Relaxed point defects in GaZnPS (Pmn21)

Each is one defect in a periodic cell, named by the atoms that it adds and removes. Nearby atoms may have rearranged, and its site needn't be the most stable one. Unless it was free, the lattice is the bulk crystal's, which may come from another functional.

One S vacancy (Ga12P12S11Zn12, charge +2), loosely relaxed in r2SCAN:
47
Lattice="3.8321 -7.6756 5.4298 3.8321 -7.6756 -5.4298 7.6641 7.6756 0" pbc="T T T"
P 5.75 -6.728 -4.13
S 5.76 -2.863 -4.035
S 9.587 -2.894 -4.021
Zn 6.201 -4.827 -2.978
Ga 5.77 -8.584 -2.711
Zn 9.619 -4.846 -2.696
Ga 5.781 -0.897 -2.744
Ga 9.553 -0.932 -2.741
P 7.683 -8.676 -1.41
P 3.84 -0.977 -1.448
P 7.667 -0.987 -1.397
P 11.49 -1.017 -1.439
S 7.667 -12.469 -1.295
S 7.703 -4.792 -1.273
S 11.518 -4.799 -1.311
S 7.632 2.904 -1.284
Ga 3.843 0.919 -0.054
Ga 7.661 -14.425 -0.032
Zn 7.682 -10.522 0.001
Zn 11.523 -10.506 0
Ga 7.688 -6.803 -0.038
Ga 11.485 -6.777 -0.04
Zn 11.489 -2.862 0.005
Zn 7.678 -2.816 0.023
Ga 7.648 0.896 -0.04
Zn 7.653 4.875 0.023
Ga 3.832 -7.126 0.204
Zn 3.832 -2.451 0.28
P 5.777 -6.676 1.311
P 9.585 -6.689 1.314
P 13.415 -6.726 1.305
P 5.746 0.987 1.304
P 9.557 0.989 1.315
S 5.767 -10.532 1.395
S 1.908 -2.898 1.424
S 5.763 -2.895 1.412
S 9.591 -2.888 1.404
Zn 12.97 -4.822 2.45
Ga 5.724 -8.579 2.713
Zn 9.533 -4.841 2.731
Ga 5.77 -0.892 2.693
Ga 9.573 -0.925 2.701
Zn 5.719 -4.842 2.753
Zn 9.601 2.82 2.758
P 7.668 -0.987 4.026
P 11.484 -0.967 4.034
S 7.643 -4.786 4.117

One S vacancy (Ga12P12S11Zn12, charge -2), loosely relaxed in r2SCAN:
47
Lattice="3.8321 -7.6756 5.4298 3.8321 -7.6756 -5.4298 7.6641 7.6756 0" pbc="T T T"
S 9.604 -2.935 -4.071
P 5.681 -6.549 -3.974
P 9.602 0.995 -4.047
Ga 5.719 -8.607 -2.782
Ga 9.59 -0.979 -2.76
Zn 9.599 -4.86 -2.688
Ga 5.716 -0.857 -2.75
Zn 5.47 -4.575 -2.381
Zn 9.985 2.392 -2.112
P 7.64 -8.663 -1.413
P 11.491 -1.074 -1.406
P 7.652 -0.985 -1.41
P 3.766 -0.939 -1.435
S 7.669 -12.454 -1.308
S 7.718 -4.767 -1.309
S 11.525 -4.789 -1.293
S 7.699 2.858 -1.292
Zn 4.306 -3.174 -0.691
Ga 3.565 -6.584 -0.35
Ga 7.605 -6.739 -0.053
Ga 7.668 -14.421 0.017
Zn 11.484 -10.505 -0.002
Ga 11.503 -6.743 0.02
Zn 7.719 -2.83 0.035
Ga 3.728 0.921 0.037
Ga 7.636 0.892 0.013
Zn 7.754 4.835 0.012
Zn 7.621 -10.488 0.052
Zn 11.602 -2.853 0.096
P 5.586 -6.62 1.134
P 9.545 -6.651 1.294
S 2.028 -2.889 1.32
S 5.759 -2.869 1.348
P 9.549 0.95 1.346
P 5.704 0.971 1.313
S 9.596 -10.49 1.361
S 9.627 -2.877 1.449
S 5.802 -10.633 1.539
Ga 5.707 -8.529 2.578
Zn 5.716 -4.844 2.652
Ga 5.729 -0.926 2.683
Ga 9.57 -0.888 2.739
Zn 9.582 2.871 2.674
Zn 9.595 -4.841 2.761
P 11.509 -0.954 4.036
S 7.631 -4.795 4.109
P 7.646 -0.964 4.053

One S vacancy (Ga12P12S11Zn12, charge +1, atomic moments summing to 0.4 μB), loosely relaxed in r2SCAN:
47
Lattice="3.8321 -7.6756 5.4298 3.8321 -7.6756 -5.4298 7.6641 7.6756 0" pbc="T T T"
P 5.74 -6.74 -4.129
S 5.758 -2.884 -4.024
S 9.588 -2.909 -4.012
Zn 6.101 -4.855 -2.905
Zn 9.28 2.824 -2.863
Ga 5.742 -8.602 -2.704
Zn 9.611 -4.863 -2.687
Ga 5.772 -0.906 -2.737
Ga 9.588 -0.941 -2.725
P 7.673 -8.671 -1.4
P 3.825 -1.008 -1.443
P 7.67 -0.986 -1.398
P 11.496 -0.976 -1.395
S 7.674 -12.47 -1.296
S 7.694 -4.795 -1.27
S 11.51 -4.79 -1.291
S 7.637 2.896 -1.28
Ga 3.825 -6.676 -0.103
Ga 7.657 -14.435 -0.04
Zn 7.673 -10.522 0.01
Zn 11.523 -10.511 0.005
Ga 7.664 -6.796 -0.006
Ga 11.493 -6.781 -0.034
Zn 7.675 -2.815 0.027
Zn 11.491 -2.825 0.025
Ga 3.838 0.888 -0.036
Ga 7.673 0.895 -0.012
Zn 7.653 4.867 0.024
Zn 3.823 -2.6 0.209
P 5.733 -6.674 1.283
P 9.59 -6.699 1.314
P 13.422 -6.729 1.316
P 5.748 0.974 1.307
P 9.595 0.998 1.296
S 5.769 -10.56 1.42
S 1.901 -2.911 1.427
S 5.758 -2.903 1.417
S 9.586 -2.898 1.415
Ga 5.715 -8.56 2.674
Zn 5.743 -4.871 2.742
Zn 9.544 -4.853 2.734
Ga 5.757 -0.903 2.702
Ga 9.589 -0.902 2.666
Zn 9.582 2.802 2.753
P 7.676 -0.994 4.016
P 11.487 -0.979 4.022
S 7.655 -4.805 4.134

One S vacancy (Ga12P12S11Zn12, charge -1, atomic moments summing to 0.5 μB), loosely relaxed in r2SCAN:
47
Lattice="3.8321 -7.6756 5.4298 3.8321 -7.6756 -5.4298 7.6641 7.6756 0" pbc="T T T"
S 9.605 -2.917 -4.051
P 5.693 -6.584 -4.011
S 5.744 -2.849 -4.021
P 9.623 1.016 -4.039
Ga 5.746 -8.605 -2.789
Ga 9.598 -0.953 -2.751
Zn 9.55 -4.853 -2.689
Ga 5.73 -0.868 -2.738
Zn 5.427 -4.668 -2.447
Zn 10.01 2.663 -2.303
P 7.652 -8.67 -1.414
P 3.78 -0.967 -1.43
P 7.665 -0.987 -1.407
P 11.512 -1.036 -1.412
S 7.668 -12.463 -1.31
S 7.625 -4.777 -1.314
S 11.501 -4.781 -1.303
S 7.749 2.866 -1.31
Zn 4.024 -3.148 -0.454
Ga 3.671 -6.587 -0.286
Ga 7.669 -14.436 -0.001
Zn 7.639 -10.501 0.04
Zn 11.49 -10.509 0.016
Ga 7.627 -6.753 -0.045
Ga 11.515 -6.735 0.018
Zn 7.685 -2.836 0.027
Ga 3.765 0.916 0.031
Ga 7.655 0.903 -0.011
Zn 7.729 4.826 0.009
Zn 11.565 -2.847 0.084
P 5.641 -6.649 1.183
P 9.561 -6.662 1.301
S 2.036 -2.904 1.301
S 5.73 -2.898 1.342
P 5.728 0.974 1.311
P 9.569 0.975 1.315
S 9.605 -2.885 1.431
S 5.803 -10.647 1.528
Ga 5.711 -8.551 2.612
Zn 5.736 -4.857 2.68
Ga 5.738 -0.926 2.681
Ga 9.583 -0.89 2.705
Zn 9.575 2.863 2.687
Zn 9.615 -4.843 2.757
P 7.664 -0.97 4.047
P 11.502 -0.971 4.032
S 7.657 -4.798 4.115

One S vacancy (Ga12P12S11Zn12, charge -3, atomic moments summing to 0.5 μB), loosely relaxed in r2SCAN:
47
Lattice="3.8321 -7.6756 5.4298 3.8321 -7.6756 -5.4298 7.6641 7.6756 0" pbc="T T T"
P 5.757 -6.612 -4.041
S 9.595 -2.89 -4.006
Ga 5.699 -8.586 -2.735
Zn 9.622 -4.872 -2.689
Ga 5.716 -0.944 -2.718
Ga 9.584 -0.896 -2.723
Zn 5.721 -4.711 -2.557
Zn 9.755 2.776 -2.361
P 7.648 -8.652 -1.394
P 3.827 -1.26 -1.37
P 7.657 -0.985 -1.384
P 11.467 -0.83 -1.368
S 7.669 -12.455 -1.297
S 7.793 -4.782 -1.265
S 11.504 -4.737 -1.258
S 7.585 2.885 -1.267
Zn 4.016 -3.762 -1.194
Ga 3.673 -6.26 -0.287
Ga 7.677 -14.407 0.032
Zn 7.641 -10.495 0.041
Zn 11.538 -10.508 -0.027
Ga 7.624 -6.758 0.003
Ga 11.501 -6.724 0.034
Zn 11.511 -2.695 0.034
Ga 3.784 0.739 -0.012
Ga 7.644 0.905 0.025
Zn 7.652 -2.827 0.071
Zn 7.719 4.859 0.057
S 9.651 -10.508 1.306
P 5.665 -6.668 1.259
P 9.56 -6.695 1.345
P 5.718 0.939 1.334
P 9.565 1.008 1.335
S 5.726 -10.576 1.426
P 13.422 -6.627 1.391
S 1.93 -2.858 1.423
S 5.764 -2.89 1.42
S 9.603 -2.855 1.456
Ga 5.787 -8.56 2.67
Zn 5.772 -4.839 2.693
Ga 5.757 -0.967 2.707
Ga 9.595 -0.842 2.717
Zn 9.548 2.884 2.716
Zn 9.535 -4.842 2.758
P 7.689 -0.943 4.058
P 11.514 -0.949 4.06
S 7.648 -4.857 4.163

One P vacancy (Ga12P11S12Zn12, charge +3), loosely relaxed in r2SCAN:
47
Lattice="3.8321 -7.6756 5.4298 3.8321 -7.6756 -5.4298 7.6641 7.6756 0" pbc="T T T"
P 5.683 -6.691 -4.11
S 5.746 -2.907 -4.035
S 9.588 -2.899 -4.023
Ga 6.181 -0.919 -3.048
Ga 9.618 -0.918 -2.76
Ga 5.751 -8.58 -2.722
Zn 5.782 -4.837 -2.66
Zn 9.601 -4.835 -2.683
Zn 9.551 2.821 -2.693
P 7.663 -8.668 -1.42
P 7.7 -1.008 -1.369
P 11.504 -0.991 -1.401
S 7.644 -12.446 -1.321
S 3.842 -4.779 -1.332
S 7.685 -4.813 -1.308
S 11.49 -4.774 -1.303
S 7.671 2.894 -1.315
Ga 7.623 -14.394 -0.065
Ga 3.805 -6.774 -0.051
Ga 7.663 -6.796 -0.066
Ga 7.693 0.938 -0.067
Zn 7.66 -10.494 -0.014
Zn 11.539 -10.474 -0.003
Ga 11.516 -6.734 -0.045
Zn 7.699 -2.89 0.008
Zn 11.473 -2.843 0.003
Zn 7.639 4.812 0.007
Ga 3.833 1.355 0.316
Zn 3.832 -3.33 0.404
P 9.559 -6.656 1.296
P 13.41 -6.687 1.314
P 5.763 -6.641 1.293
P 5.812 0.969 1.318
P 9.578 0.994 1.306
S 5.77 -10.566 1.412
S 1.875 -2.87 1.416
S 5.793 -2.884 1.419
S 9.587 -2.895 1.412
Ga 5.322 -8.584 2.389
Zn 9.621 -4.827 2.74
Ga 5.741 -0.909 2.711
Ga 9.541 -0.909 2.662
Zn 9.537 2.823 2.74
Zn 5.722 -4.838 2.779
P 7.658 -0.959 4.03
S 7.676 -4.771 4.107
P 11.456 -0.986 4.055

One P vacancy (Ga12P11S12Zn12, charge -3), loosely relaxed in r2SCAN:
47
Lattice="3.8321 -7.6756 5.4298 3.8321 -7.6756 -5.4298 7.6641 7.6756 0" pbc="T T T"
P 5.839 -6.704 -4.163
S 9.556 -2.886 -3.994
S 5.721 -2.836 -4.015
Zn 5.709 -4.82 -2.777
Ga 5.724 -8.55 -2.732
Zn 9.553 -4.846 -2.68
Ga 9.49 -0.893 -2.701
Zn 9.644 2.784 -2.684
Ga 5.188 -0.604 -2.498
P 7.675 -8.66 -1.406
P 7.503 -0.935 -1.445
P 11.467 -0.937 -1.385
S 7.637 -4.754 -1.31
S 11.505 -4.78 -1.324
S 3.871 -4.692 -1.26
S 7.676 2.892 -1.309
Zn 3.449 -2.218 -0.3
Ga 4.014 0.374 -0.114
Ga 7.741 -14.512 -0.045
Zn 11.439 -10.574 0.026
Zn 7.698 -10.545 -0.002
Ga 11.506 -6.771 -0.018
Ga 3.915 -6.727 0.03
Ga 7.675 -6.741 -0.023
Zn 7.583 -2.757 0.012
Zn 11.488 -2.815 0.003
Ga 7.677 0.891 -0.006
Zn 7.62 4.889 0.013
S 5.743 -10.697 1.317
P 13.455 -6.724 1.29
P 9.603 -6.631 1.271
P 9.616 0.994 1.319
P 5.834 -6.821 1.408
S 1.85 -2.862 1.445
S 5.67 -2.858 1.373
S 9.561 -2.855 1.382
P 5.801 0.978 1.372
Zn 5.825 -4.857 2.682
Zn 9.538 -4.819 2.729
Ga 5.796 -0.94 2.701
Ga 9.649 -0.9 2.71
Zn 9.59 2.851 2.726
Ga 6.285 -8.904 2.89
P 11.628 -1.008 3.951
S 3.866 -4.826 4.087
P 7.712 -1.009 4.05
S 7.681 -4.88 4.158

One P vacancy (Ga12P11S12Zn12, charge +1), loosely relaxed in r2SCAN:
47
Lattice="3.8321 -7.6756 5.4298 3.8321 -7.6756 -5.4298 7.6641 7.6756 0" pbc="T T T"
P 5.788 -6.722 -4.197
S 9.574 -2.879 -4.039
S 5.704 -2.837 -3.977
Zn 5.819 -4.853 -2.767
Zn 9.548 -4.867 -2.77
Ga 5.75 -8.555 -2.743
Ga 9.538 -0.904 -2.75
Ga 5.704 -0.822 -2.739
Zn 9.564 2.858 -2.704
P 7.663 -8.651 -1.404
P 7.614 -0.973 -1.378
P 11.482 -0.997 -1.411
S 7.652 -12.448 -1.298
S 3.884 -4.83 -1.345
S 7.678 -4.78 -1.334
S 11.455 -4.784 -1.308
S 7.666 2.896 -1.31
Ga 3.805 0.762 -0.253
Ga 7.656 -6.741 -0.053
Ga 7.648 -14.434 -0.015
Zn 7.645 -10.496 0.021
Zn 11.471 -10.481 0.033
Ga 3.834 -6.822 -0.004
Ga 11.492 -6.767 -0.022
Zn 7.691 -2.843 -0.003
Zn 11.544 -2.817 0.049
Ga 7.67 0.921 -0.025
Zn 7.64 4.857 -0.015
Zn 3.826 -3.281 0.314
P 5.703 0.938 1.207
P 5.775 -6.662 1.321
P 13.402 -6.673 1.32
P 9.549 -6.634 1.304
P 9.583 1.002 1.318
S 1.886 -2.888 1.418
S 5.767 -2.862 1.401
S 9.601 -2.863 1.395
S 5.811 -10.484 1.499
Zn 5.739 -4.824 2.747
Zn 9.568 -4.795 2.74
Ga 5.746 -0.865 2.688
Ga 9.62 -0.896 2.675
Ga 5.908 -8.469 2.798
Zn 9.549 2.819 2.779
P 7.683 -0.974 4.013
P 11.559 -0.955 4.028
S 7.643 -4.794 4.118

One P vacancy (Ga12P11S12Zn12, charge -1), loosely relaxed in r2SCAN:
47
Lattice="3.8321 -7.6756 5.4298 3.8321 -7.6756 -5.4298 7.6641 7.6756 0" pbc="T T T"
P 5.719 -6.678 -4.033
S 9.61 -2.872 -4.047
Ga 5.245 -0.923 -2.876
Ga 5.652 -8.573 -2.678
Zn 5.695 -4.778 -2.685
Zn 9.581 -4.813 -2.714
Ga 9.42 -0.901 -2.732
Zn 9.637 2.857 -2.678
P 7.385 -0.967 -1.47
P 7.665 -8.642 -1.42
P 11.377 -0.93 -1.356
S 11.486 -4.787 -1.29
S 7.665 -4.708 -1.349
S 7.668 2.886 -1.319
S 3.844 -4.537 -1.227
Zn 7.67 -10.554 -0.073
Ga 7.673 -6.689 -0.112
Ga 7.716 -14.503 -0.029
Zn 11.531 -10.66 -0.038
Ga 11.523 -6.793 -0.005
Ga 3.815 -6.659 -0.018
Zn 7.621 -2.761 0.014
Zn 11.478 -2.805 0.04
Ga 7.603 0.883 -0.044
Zn 7.704 4.888 -0.025
Zn 3.797 -2.293 0.127
Ga 3.802 0.303 0.188
P 9.563 -6.669 1.245
S 9.576 -10.594 1.309
P 5.792 -6.668 1.259
P 13.446 -6.684 1.318
P 9.553 0.984 1.3
S 5.788 -10.578 1.359
S 9.563 -2.894 1.418
P 5.759 0.967 1.373
S 1.879 -2.867 1.468
S 5.76 -2.869 1.462
Ga 6.271 -8.591 2.586
Zn 5.817 -4.876 2.745
Ga 5.843 -0.913 2.75
Ga 9.729 -0.909 2.683
Zn 9.557 2.823 2.737
Zn 9.53 -4.888 2.754
P 11.779 -0.981 3.932
S 3.845 -4.848 4.083
P 7.793 -1.037 4.057
S 7.67 -5.067 4.192

One P vacancy (Ga12P11S12Zn12, charge +2, atomic moments summing to 0.4 μB), relaxed in r2SCAN:
47
Lattice="3.8321 -7.6756 5.4298 3.8321 -7.6756 -5.4298 7.6641 7.6756 0" pbc="T T T"
P 5.723 -6.703 -4.137
S 5.727 -2.885 -4.015
S 9.579 -2.891 -4.031
Ga 5.988 -0.889 -2.918
Ga 9.588 -0.913 -2.76
Ga 5.746 -8.571 -2.728
Zn 5.792 -4.846 -2.701
Zn 9.587 -4.84 -2.712
Zn 9.559 2.839 -2.697
P 7.664 -8.662 -1.414
P 7.675 -0.99 -1.369
P 11.491 -0.994 -1.402
S 7.651 -12.456 -1.308
S 3.857 -4.788 -1.334
S 7.682 -4.795 -1.324
S 11.486 -4.775 -1.309
S 7.663 2.895 -1.318
Ga 7.655 -6.77 -0.064
Ga 7.634 -14.421 -0.034
Zn 7.653 -10.499 -0.004
Zn 11.504 -10.483 0.019
Ga 3.821 -6.792 -0.03
Ga 11.504 -6.748 -0.039
Zn 7.69 -2.869 0.004
Zn 11.491 -2.833 0.024
Ga 7.682 0.936 -0.043
Zn 7.639 4.828 0.003
Ga 3.824 1.064 0.052
Zn 3.833 -3.25 0.332
P 5.767 -6.654 1.304
P 13.399 -6.681 1.318
P 9.552 -6.646 1.296
P 5.769 0.968 1.282
P 9.584 0.995 1.31
S 5.777 -10.54 1.432
S 1.884 -2.872 1.414
S 5.78 -2.865 1.416
S 9.584 -2.881 1.41
Ga 5.599 -8.556 2.585
Zn 9.583 -4.818 2.742
Ga 5.752 -0.883 2.706
Ga 9.579 -0.903 2.671
Zn 9.554 2.824 2.748
Zn 5.725 -4.835 2.759
P 7.673 -0.971 4.029
S 7.653 -4.77 4.111
P 11.493 -0.979 4.05

One P vacancy (Ga12P11S12Zn12, charge -2, atomic moments summing to 0.6 μB), loosely relaxed in r2SCAN:
47
Lattice="3.8321 -7.6756 5.4298 3.8321 -7.6756 -5.4298 7.6641 7.6756 0" pbc="T T T"
P 5.716 -6.69 -4.058
S 9.602 -2.874 -4.043
Ga 5.683 -8.574 -2.688
Zn 5.696 -4.785 -2.71
Zn 9.577 -4.824 -2.719
Ga 5.271 -0.951 -2.702
Ga 9.486 -0.89 -2.719
Zn 9.625 2.879 -2.699
P 7.505 -0.967 -1.463
P 7.67 -8.648 -1.421
P 11.425 -0.925 -1.368
S 11.49 -4.789 -1.301
S 7.661 -4.738 -1.34
S 3.837 -4.519 -1.256
S 7.669 2.893 -1.32
Ga 7.672 -6.718 -0.069
Ga 7.686 -14.495 -0.034
Zn 11.513 -10.665 -0.044
Zn 7.68 -10.54 -0.039
Ga 11.496 -6.799 0.001
Ga 3.832 -6.648 -0.026
Zn 7.643 -2.767 0.005
Zn 11.492 -2.796 0.035
Zn 3.81 -2.271 0.039
Ga 7.631 0.882 -0.046
Zn 7.686 4.896 -0.023
Ga 3.798 0.281 0.138
S 9.597 -10.591 1.318
P 5.77 -6.682 1.266
P 9.566 -6.72 1.284
P 13.432 -6.677 1.319
P 5.758 0.967 1.345
P 9.564 0.998 1.3
S 5.773 -10.571 1.35
S 1.896 -2.858 1.437
S 5.761 -2.87 1.436
S 9.573 -2.898 1.413
Ga 6.213 -8.576 2.73
Zn 5.816 -4.879 2.725
Zn 9.541 -4.901 2.733
Ga 5.823 -0.911 2.731
Ga 9.669 -0.903 2.692
Zn 9.567 2.843 2.727
P 11.658 -0.971 3.941
S 3.847 -4.826 4.087
P 7.743 -1.038 4.052
S 7.677 -5.062 4.168

One P vacancy (Ga12P11S12Zn12, charge -4, atomic moments summing to 0.5 μB), loosely relaxed in r2SCAN:
47
Lattice="3.8321 -7.6756 5.4298 3.8321 -7.6756 -5.4298 7.6641 7.6756 0" pbc="T T T"
P 5.821 -6.717 -4.155
S 5.744 -2.888 -4.041
S 9.562 -2.88 -4.001
Zn 5.709 -4.843 -2.77
Ga 5.742 -8.568 -2.746
Zn 9.548 -4.863 -2.703
Ga 9.51 -0.888 -2.692
Zn 9.626 2.811 -2.702
Ga 5.138 -0.747 -2.38
P 7.675 -8.665 -1.4
P 7.539 -0.951 -1.441
P 11.484 -0.943 -1.399
S 7.648 -4.768 -1.297
S 11.495 -4.772 -1.327
S 3.851 -4.719 -1.291
S 7.671 2.889 -1.308
Zn 3.598 -2.24 -0.365
Ga 3.923 0.386 -0.232
Ga 7.718 -14.514 -0.033
Zn 7.696 -10.549 0.016
Zn 11.443 -10.538 0.008
Ga 7.676 -6.755 0.007
Ga 11.465 -6.757 -0.001
Ga 3.903 -6.721 0.007
Zn 7.618 -2.76 0.019
Zn 11.523 -2.803 0.009
Ga 7.66 0.877 -0.005
Zn 7.641 4.885 0.018
S 5.75 -10.65 1.346
P 9.584 -6.712 1.336
P 13.434 -6.714 1.296
P 5.749 0.973 1.325
P 9.603 0.994 1.315
P 5.802 -6.78 1.387
S 1.895 -2.875 1.421
S 5.723 -2.867 1.397
S 9.593 -2.861 1.387
Zn 5.847 -4.842 2.694
Zn 9.538 -4.842 2.714
Ga 5.778 -0.921 2.683
Ga 9.628 -0.891 2.722
Zn 9.585 2.857 2.721
Ga 6.292 -8.764 2.982
P 7.681 -0.974 4.042
P 11.593 -1.003 3.961
S 3.862 -4.827 4.091
S 7.699 -4.795 4.141

One Zn vacancy (Ga12P12S12Zn11, charge -2), relaxed in r2SCAN:
47
Lattice="3.8321 -7.6756 5.4298 3.8321 -7.6756 -5.4298 7.6641 7.6756 0" pbc="T T T"
P 5.73 -6.685 -4.124
S 5.736 -2.873 -4.035
S 9.594 -2.876 -4.027
Ga 5.757 -0.975 -2.769
Zn 9.561 2.905 -2.758
Ga 5.832 -8.553 -2.701
Zn 5.767 -4.782 -2.75
Zn 9.581 -4.839 -2.697
Ga 9.596 -0.894 -2.735
P 3.827 -0.97 -1.418
P 7.668 -0.97 -1.399
P 11.517 -0.978 -1.411
S 7.664 -12.431 -1.284
P 7.656 -8.811 -1.309
S 3.833 -4.789 -1.326
S 7.675 -4.798 -1.301
S 11.507 -4.786 -1.313
S 7.655 2.88 -1.313
Ga 7.66 -14.38 -0.083
Ga 7.659 -6.857 -0.082
Ga 3.843 -6.761 -0.029
Ga 11.488 -6.767 -0.019
Zn 3.835 -2.823 0.002
Zn 7.651 -2.832 0.011
Ga 3.815 0.916 -0.028
Ga 7.66 0.911 -0.016
Zn 7.677 4.848 0.015
Zn 11.433 -10.495 0.055
Zn 11.551 -2.818 0.053
P 5.764 -6.706 1.307
P 9.565 -6.717 1.311
P 13.417 -6.682 1.308
P 5.742 0.976 1.314
P 9.582 0.984 1.314
S 5.773 -10.547 1.374
S 1.926 -2.879 1.407
S 5.746 -2.882 1.409
S 9.572 -2.883 1.401
Ga 5.731 -8.646 2.648
Zn 5.663 -4.867 2.749
Zn 9.554 -4.857 2.718
Ga 5.659 -0.898 2.744
Ga 9.578 -0.908 2.704
Zn 9.655 2.826 2.764
P 7.645 -0.98 4.022
P 11.498 -0.976 4.036
S 7.652 -4.781 4.114

One Ga vacancy (Ga11P12S12Zn12, charge -3), relaxed in r2SCAN:
47
Lattice="3.8321 -7.6756 5.4298 3.8321 -7.6756 -5.4298 7.6641 7.6756 0" pbc="T T T"
P 5.589 -6.705 -4.215
S 5.754 -2.891 -4.019
S 9.584 -2.876 -4.025
Ga 5.771 -8.483 -2.786
Zn 5.758 -4.95 -2.757
Ga 9.584 -0.802 -2.794
Zn 9.554 2.72 -2.789
Zn 9.607 -4.831 -2.7
Ga 5.729 -0.926 -2.711
P 7.665 -8.633 -1.385
P 3.802 -0.959 -1.39
P 7.677 -0.981 -1.4
P 11.506 -0.967 -1.412
S 7.656 -12.466 -1.301
S 3.832 -4.799 -1.314
S 7.684 -4.787 -1.306
S 11.514 -4.81 -1.305
S 7.668 2.874 -1.305
Zn 7.665 -10.559 -0.069
Zn 7.657 4.937 -0.076
Zn 11.498 -10.51 0.006
Ga 3.836 -6.766 -0.009
Ga 7.65 -6.758 -0.001
Zn 3.8 -2.831 0.007
Zn 7.662 -2.827 0.014
Zn 11.524 -2.832 -0.004
Ga 7.677 0.906 -0.009
Ga 11.585 -6.781 0.076
Ga 3.746 0.9 0.083
P 13.594 -6.717 1.184
P 9.577 -6.713 1.324
P 5.76 0.978 1.324
P 9.584 0.972 1.337
S 5.772 -10.584 1.378
P 5.745 -6.712 1.35
S 1.896 -2.863 1.393
S 5.75 -2.872 1.399
S 9.582 -2.905 1.383
Ga 5.642 -8.632 2.749
Zn 9.573 -4.856 2.74
Ga 5.76 -0.9 2.721
Zn 5.648 -4.844 2.777
Ga 9.679 -0.926 2.752
Zn 9.664 2.86 2.754
P 7.689 -0.965 4.034
S 7.659 -4.811 4.123
P 11.491 -0.817 4.123

One Ga vacancy (Ga11P12S12Zn12, charge -2, atomic moments summing to 0.6 μB), relaxed in r2SCAN:
47
Lattice="3.8321 -7.6756 5.4298 3.8321 -7.6756 -5.4298 7.6641 7.6756 0" pbc="T T T"
P 5.64 -6.761 -4.243
S 5.744 -2.884 -4.041
S 9.58 -2.876 -4.021
Ga 5.748 -8.548 -2.784
Zn 5.688 -4.916 -2.8
Ga 9.575 -0.8 -2.798
Zn 9.557 2.722 -2.801
Zn 9.594 -4.827 -2.699
Ga 5.755 -0.919 -2.732
P 7.658 -8.617 -1.396
P 3.838 -0.983 -1.41
P 7.682 -0.98 -1.4
P 11.493 -0.978 -1.415
S 7.662 -12.477 -1.272
S 3.823 -4.809 -1.324
S 7.641 -4.783 -1.345
S 11.494 -4.799 -1.294
S 7.681 2.878 -1.312
Zn 7.646 -10.542 -0.075
Zn 11.503 -10.519 0.007
Ga 3.834 -6.776 -0.014
Ga 7.638 -6.74 -0.017
Zn 3.829 -2.839 0.004
Zn 7.67 -2.825 0.019
Zn 11.498 -2.829 0.012
Ga 3.792 0.887 0.012
Ga 7.67 0.907 -0.009
Zn 7.677 4.873 -0.004
Ga 11.564 -6.758 0.084
P 13.589 -6.723 1.167
P 5.739 -6.694 1.346
P 9.562 -6.693 1.318
P 5.751 0.98 1.327
P 9.585 0.992 1.343
S 5.756 -10.568 1.391
S 1.926 -2.895 1.408
S 5.761 -2.873 1.403
S 9.592 -2.86 1.436
Ga 5.705 -8.608 2.726
Zn 9.579 -4.841 2.74
Ga 5.757 -0.903 2.713
Zn 5.641 -4.832 2.783
Ga 9.644 -0.854 2.793
Zn 9.66 2.848 2.796
S 7.66 -4.811 4.116
P 7.671 -0.954 4.061
P 11.549 -0.893 4.148

One interstitial S atom (Ga12P12S13Zn12, charge -2), loosely relaxed in r2SCAN:
49
Lattice="3.8321 -7.6756 5.4298 3.8321 -7.6756 -5.4298 7.6641 7.6756 0" pbc="T T T"
P 5.641 -6.55 -4.072
S 9.878 -2.774 -4.099
S 6.914 -3.047 -3.536
Ga 9.545 -0.853 -2.783
Zn 9.539 2.874 -2.78
Ga 5.697 -8.465 -2.749
Zn 5.627 -4.686 -2.687
Zn 9.385 -4.659 -2.741
Ga 5.731 -0.952 -2.687
P 7.607 -8.608 -1.447
S 11.386 -4.767 -1.389
P 11.43 -0.889 -1.424
S 7.641 -12.455 -1.342
S 3.756 -4.711 -1.251
P 7.67 -0.886 -1.346
S 7.674 2.926 -1.305
S 7.646 -4.842 -1.157
P 3.846 -0.728 -1.169
Zn 7.199 -10.509 -0.17
Ga 7.657 -14.459 -0.087
Zn 11.694 -10.443 -0.084
Zn 11.128 -2.814 -0.136
Zn 7.854 4.938 -0.058
Ga 7.695 -6.79 0.046
Ga 3.827 -6.706 0.001
Ga 11.458 -6.704 -0.049
Zn 7.578 -2.795 -0.009
Zn 3.838 -2.689 0.028
Ga 7.659 0.982 0.025
Ga 3.786 1.089 0.144
P 13.398 -6.666 1.249
S 12.89 -3.01 1.231
P 5.762 -6.7 1.325
P 9.582 1.05 1.345
P 9.613 -6.711 1.362
S 9.412 -2.853 1.445
S 5.722 -2.849 1.44
P 5.746 1.107 1.38
S 1.978 -2.809 1.458
S 7.924 -9.962 1.866
Ga 6.011 -8.708 2.57
Zn 5.767 -4.839 2.726
Zn 9.587 -4.835 2.723
Ga 9.614 -0.862 2.691
Ga 5.722 -0.846 2.689
Zn 9.521 2.895 2.743
P 11.615 -0.958 3.911
P 7.668 -0.912 3.998
S 7.679 -4.733 4.112
